Relaxed crystal structures

Pt5B2 (C2/c), relaxed in r2SCAN:
{"group": "C2/c", "cell": {"a": 13.727, "b": 4.78, "c": 5.879, "beta": 103.12}, "sites": [["Pt", "4e", 0, 0.0765, 0.25], ["Pt", "8f", 0.0917, 0.3979, 0.945], ["Pt", "8f", 0.1972, 0.1167, 0.6492], ["B", "8f", 0.1472, 0.2596, 0.2907]]}

Pt5B2 (C2/c), relaxed in r2SCAN:
{"group": "C2/c", "cell": {"a": 12.976, "b": 5.129, "c": 5.483, "beta": 95.92}, "sites": [["Pt", "8f", 0.0958, 0.0817, 0.4209], ["Pt", "8f", 0.2125, 0.5442, 0.3205], ["Pt", "4e", 0, 0.5593, 0.25], ["B", "8f", 0.1128, 0.2975, 0.0744]]}

V5B6 (Cmmm), relaxed in r2SCAN:
{"group": "Cmmm", "cell": {"a": 2.965, "b": 21.134, "c": 3.03}, "sites": [["V", "2a", 0, 0, 0], ["V", "4i", 0, 0.3834, 0], ["V", "4j", 0, 0.1943, 0.5], ["B", "4i", 0, 0.274, 0], ["B", "4j", 0, 0.085, 0.5], ["B", "4j", 0, 0.4592, 0.5]]}

CaB6 (Pm-3m), relaxed in r2SCAN:
{"group": "Pm-3m", "cell": {"a": 4.137}, "sites": [["Ca", "1a", 0, 0, 0], ["B", "6f", 0.2019, 0.5, 0.5]]}

Ta3B2 (P4/mbm), relaxed in r2SCAN:
{"group": "P4/mbm", "cell": {"a": 6.183, "c": 3.286}, "sites": [["Ta", "2a", 0, 0, 0], ["Ta", "4h", 0.177, 0.677, 0.5], ["B", "4g", 0.3915, 0.8915, 0]]}
